Relaxed structures from a DFT study of these cases:
- Ta in place of one Al atom in the top plane of the Al/Ir-terminated IrAl(110) surface
- Ta in place of one Al atom 2.2 Å below the Al/Ir-terminated IrAl(110) surface
- Ta in place of one Al atom 4.4 Å below the Al/Ir-terminated IrAl(110) surface

They can include metastable forms, forms that only their symmetry keeps from distorting, and reference structures, such as a clean host or a free molecule. Many lattices were held, and may come from another functional. Learned potentials proposed many of the starting structures, and made any amorphous part.

A slab (23 Al, 24 Ir and 1 Ta atoms), relaxed in rev-vdW-DF2 with the first 16 atoms held:
48
Lattice="7.3646 0 0 -2.4549 6.9434 0 0 0 24.1" pbc="T T F"
Al 3.682 0 5.5
Ir 6.137 0.868 5.5
Al 1.227 1.736 5.5
Ir 3.682 2.604 5.5
Al -1.227 3.472 5.5
Ir 1.227 4.34 5.5
Al 3.682 5.207 5.5
Ir -1.227 6.075 5.5
Al 0 0 7.626
Ir 2.455 0.868 7.626
Al 4.91 1.736 7.626
Ir 0 2.604 7.626
Al 2.455 3.472 7.626
Ir 4.91 4.34 7.626
Al 0 5.207 7.626
Ir 2.455 6.075 7.626
Al 3.682 0 9.737
Al 1.229 1.738 9.739
Al -1.228 3.471 9.737
Al 3.681 5.205 9.739
Ir 6.142 0.864 9.758
Ir 3.683 2.603 9.751
Ir 1.227 4.34 9.751
Ir -1.232 6.079 9.758
Al 0 0 11.905
Ir 2.463 0.879 11.866
Al 4.921 1.728 11.873
Ir 0.009 2.615 11.866
Al 2.456 3.471 11.903
Ir 4.902 4.329 11.866
Al -0.011 5.216 11.873
Ir 2.448 6.064 11.866
Al 3.683 0 14.022
Ir 6.122 0.88 13.953
Ir 3.68 2.606 13.993
Al -1.227 3.472 14.022
Ir 1.231 4.338 13.992
Ir -1.211 6.065 13.953
Al 1.209 1.709 14.056
Al 3.703 5.235 14.056
Ir 2.482 0.829 16.055
Ir -0.045 2.615 16.055
Ir 4.957 4.329 16.056
Ir 2.43 6.115 16.056
Ta 2.456 3.472 16.225
Al 0.001 0 16.274
Al 4.892 1.75 16.44
Al 0.02 5.195 16.441

A slab (23 Al, 24 Ir and 1 Ta atoms), relaxed in rev-vdW-DF2 with the first 16 atoms held:
48
Lattice="7.3646 0 0 -2.4549 6.9434 0 0 0 24.1" pbc="T T F"
Al 3.682 0 5.5
Ir 6.137 0.868 5.5
Al 1.227 1.736 5.5
Ir 3.682 2.604 5.5
Al -1.227 3.472 5.5
Ir 1.227 4.34 5.5
Al 3.682 5.207 5.5
Ir -1.227 6.075 5.5
Al 0 0 7.626
Ir 2.455 0.868 7.626
Al 4.91 1.736 7.626
Ir 0 2.604 7.626
Al 2.455 3.472 7.626
Ir 4.91 4.34 7.626
Al 0 5.207 7.626
Ir 2.455 6.075 7.626
Al 1.236 1.728 9.729
Al 6.136 3.47 9.736
Al 3.672 5.213 9.73
Al 1.227 6.942 9.743
Ir 6.138 0.87 9.757
Ir 3.684 2.605 9.757
Ir 1.224 4.336 9.757
Ir -1.229 6.071 9.757
Ir 2.451 0.869 11.87
Al 4.906 1.73 11.9
Ir 0.008 2.596 11.855
Al 2.454 3.47 11.891
Ir 4.9 4.345 11.855
Al 0.002 5.211 11.9
Ir 2.457 6.072 11.87
Al 4.909 6.942 11.891
Ir 6.135 0.837 13.974
Ir 3.654 2.591 13.974
Ir 1.253 4.349 13.974
Ir -1.227 6.103 13.974
Al 1.208 1.747 14.084
Al 3.7 5.192 14.084
Al 1.227 6.942 14.079
Ta 6.136 3.47 14.164
Ir 2.437 0.877 16.073
Ir 2.471 6.06 16.072
Ir 0.027 2.58 16.171
Ir 4.88 4.356 16.171
Al 4.893 1.71 16.383
Al 2.454 3.468 16.395
Al 0.015 5.227 16.383
Al 4.909 6.94 16.395

A slab (23 Al, 24 Ir and 1 Ta atoms), relaxed in rev-vdW-DF2 with the first 16 atoms held:
48
Lattice="7.3646 0 0 -2.4549 6.9434 0 0 0 24.1" pbc="T T F"
Al 3.682 0 5.5
Ir 6.137 0.868 5.5
Al 1.227 1.736 5.5
Ir 3.682 2.604 5.5
Al -1.227 3.472 5.5
Ir 1.227 4.34 5.5
Al 3.682 5.207 5.5
Ir -1.227 6.075 5.5
Al 0 0 7.626
Ir 2.455 0.868 7.626
Al 4.91 1.736 7.626
Ir 0 2.604 7.626
Al 2.455 3.472 7.626
Ir 4.91 4.34 7.626
Al 0 5.207 7.626
Ir 2.455 6.075 7.626
Al 3.682 -0.001 9.738
Al 1.236 1.748 9.737
Al -1.228 3.471 9.738
Al 3.673 5.195 9.737
Ir 6.128 0.874 9.755
Ir 3.686 2.601 9.776
Ir 1.224 4.342 9.776
Ir -1.219 6.069 9.755
Ir 2.483 0.876 11.896
Al 4.916 1.731 11.934
Ir -0.001 2.632 11.896
Al 2.455 3.472 11.933
Ir 4.911 4.311 11.896
Al -0.006 5.211 11.934
Ir 2.427 6.067 11.896
Ta 0 0 11.969
Ir 3.688 2.6 13.993
Ir 1.223 4.343 13.993
Al 3.682 0 14.123
Ir 6.117 0.881 14.051
Al 1.241 1.754 14.135
Al -1.227 3.471 14.123
Al 3.67 5.189 14.135
Ir -1.207 6.061 14.051
Ir 2.46 0.863 16.113
Ir -0.006 2.607 16.113
Ir 4.917 4.336 16.113
Ir 2.45 6.081 16.113
Al 0 0 16.395
Al 4.887 1.752 16.441
Al 2.456 3.472 16.377
Al 0.024 5.191 16.441
